Relaxed structures: Pnma Sb2Se3(101) on F-43m GaP(110)

1 cell of Sb2Se3(101) on 3 of GaP(110), with [010] along [1-10]; the film is strained by −2.4% and −3.7% in the plane and +2.6% along its normal. The learned potential PET-MAD placed the film on the substrate, for up to three pairs of terminations. DFT then relaxed up to 6 Å on each side of the interface, with the rest of the substrate held and the rest of the film rigid, and the same atoms of each slab alone.

The interface (30 Ga, 30 P, 24 Sb and 36 Se atoms), relaxed in r2SCAN+rVV10:
120
Lattice="3.8427 0 0 0 16.3033 0 0 0 60.48" pbc="T T F"
P 3.837 1.202 7.281
P 3.837 6.637 7.281
P 3.837 12.071 7.281
Ga 1.916 2.338 7.881
Ga 1.916 7.773 7.881
Ga 1.916 13.207 7.881
Ga 3.842 0.001 9.33
Ga 3.842 5.435 9.33
Ga 3.842 10.87 9.33
P 1.919 4.078 9.416
P 1.919 9.512 9.416
P 1.919 14.946 9.416
P 3.842 1.336 11.308
Ga 1.922 2.704 11.345
P 3.842 6.77 11.308
Ga 1.922 8.138 11.345
P 3.842 12.205 11.308
Ga 1.922 13.572 11.345
Ga 0 0 13.244
P 1.921 4.076 13.244
Ga 0 5.434 13.244
P 1.921 9.51 13.244
Ga 0 10.869 13.244
P 1.921 14.945 13.244
P 0 1.359 15.165
Ga 1.921 2.717 15.165
P 0 6.793 15.165
Ga 1.921 8.152 15.165
P 0 12.227 15.165
Ga 1.921 13.586 15.165
Ga 0 0 17.087
P 1.921 4.076 17.087
Ga 0 5.434 17.087
P 1.921 9.51 17.087
Ga 0 10.869 17.087
P 1.921 14.945 17.087
P 0 1.359 19.008
Ga 1.921 2.717 19.008
P 0 6.793 19.008
Ga 1.921 8.152 19.008
P 0 12.227 19.008
Ga 1.921 13.586 19.008
Ga 3.835 0.004 20.928
Ga 0.005 5.408 20.893
P 1.917 9.516 20.941
Ga 3.838 10.883 20.945
P 1.916 14.946 20.923
P 1.922 4.051 20.951
P 0.023 6.818 22.8
P 3.807 1.353 22.868
Ga 1.883 2.71 22.924
Ga 1.96 8.153 22.871
P 0.001 12.267 22.852
Ga 1.91 13.639 22.892
Ga 3.759 5.098 24.321
Ga 0.117 10.745 24.613
Ga 3.769 16.062 24.613
P 2.028 9.432 24.847
P 1.833 4.001 24.948
P 1.864 14.785 24.906
Se 3.404 1.535 26.525
Se 0.365 11.596 27.118
Sb 2.287 9.794 27.738
Se 1.255 14.804 28.003
Sb 1.445 1.091 28.317
Se 0.677 7.559 29.249
Sb 3.183 14.12 29.902
Sb 2.636 5.527 30.273
Se 2.57 10.665 30.408
Se 3.154 0.271 30.727
Se 0.784 3.756 31.254
Sb 0.672 8.944 31.452
Se 1.199 13.627 32.091
Se 2.622 6.874 32.448
Sb 1.118 16.099 32.889
Sb 1.118 4.212 33.897
Se 3.039 2.391 34.119
Sb 3.041 12.829 34.433
Se 3.041 15.473 34.802
Se 3.04 9.723 34.973
Se 1.121 12.768 36.29
Se 1.122 7.004 36.458
Sb 1.119 9.646 36.83
Se 1.118 3.776 37.143
Sb 3.043 1.961 37.364
Sb 3.044 6.384 38.377
Se 1.12 16.017 38.391
Sb 3.043 13.881 39.015
Se 3.039 8.816 39.253
Se 1.124 12.061 39.829
Se 3.04 2.518 40.003
Se 1.122 5.764 40.576
Sb 1.119 0.693 40.811
Se 3.04 14.854 41.434
Sb 1.118 8.194 41.456
Sb 1.118 12.61 42.465
Se 3.039 10.789 42.686
Sb 3.041 4.924 43.001
Se 3.041 7.568 43.37
Se 3.04 1.818 43.54
Se 1.121 4.862 44.858
Se 1.122 15.402 45.025
Sb 1.119 1.741 45.397
Se 1.118 12.175 45.711
Sb 3.043 10.359 45.932
Sb 3.044 14.782 46.944
Se 1.12 8.111 46.958
Sb 3.038 5.953 47.624
Se 3.045 0.928 47.805
Se 1.121 4.082 48.446
Se 3.041 10.95 48.554
Se 1.127 14.178 49.048
Sb 1.118 9.136 49.35
Se 3.043 6.994 49.984
Sb 1.125 0.244 50.051
Sb 1.118 4.609 51.037
Sb 3.049 13.153 51.528
Se 3.04 2.908 51.623
Se 3.047 15.777 51.926
Se 1.127 12.65 53.235

The strained slab of Pnma Sb2Se3(101) alone (24 Sb and 36 Se atoms), relaxed in r2SCAN+rVV10:
60
Lattice="3.8427 0 0 0 16.3033 0 0 0 40.32" pbc="T T F"
Se 3.041 2.04 6.825
Se 1.119 15.265 8.148
Se 1.116 11.813 8.386
Sb 1.12 1.576 8.54
Sb 3.037 10.112 8.953
Se 1.116 7.707 10.04
Sb 3.041 14.452 9.996
Sb 3.037 5.575 10.694
Se 3.04 0.499 11.031
Se 1.116 3.758 11.528
Se 3.037 10.642 11.524
Se 1.119 13.753 12.236
Sb 1.115 8.777 12.391
Se 3.038 6.656 13.046
Sb 1.117 16.176 13.137
Sb 1.118 4.288 14.145
Se 3.038 2.468 14.367
Sb 3.041 12.906 14.681
Se 3.04 15.55 15.05
Se 3.039 9.8 15.221
Se 1.12 12.844 16.538
Se 1.122 7.081 16.706
Sb 1.119 9.723 17.077
Se 1.117 3.853 17.391
Sb 3.042 2.037 17.612
Sb 3.043 6.46 18.625
Se 1.119 16.093 18.639
Sb 3.042 13.958 19.263
Se 3.038 8.893 19.501
Se 1.123 12.137 20.077
Se 3.039 2.595 20.251
Se 1.121 5.84 20.823
Sb 1.119 0.769 21.058
Sb 1.117 8.271 21.704
Se 3.039 14.931 21.682
Sb 1.118 12.686 22.712
Se 3.038 10.866 22.934
Sb 3.041 5 23.249
Se 3.04 7.645 23.617
Se 3.039 1.895 23.788
Se 1.12 4.939 25.105
Se 1.122 15.479 25.273
Sb 1.119 1.817 25.645
Se 1.117 12.251 25.959
Sb 3.042 10.435 26.18
Se 1.119 8.188 27.206
Sb 3.043 14.859 27.192
Sb 3.038 6.03 27.872
Se 3.045 1.004 28.053
Se 1.121 4.159 28.693
Se 3.041 11.027 28.801
Se 1.126 14.254 29.295
Sb 1.117 9.212 29.598
Se 3.042 7.071 30.232
Sb 1.125 0.321 30.299
Sb 1.117 4.686 31.285
Sb 3.048 13.229 31.776
Se 3.039 2.985 31.87
Se 3.047 15.853 32.174
Se 1.126 12.727 33.483
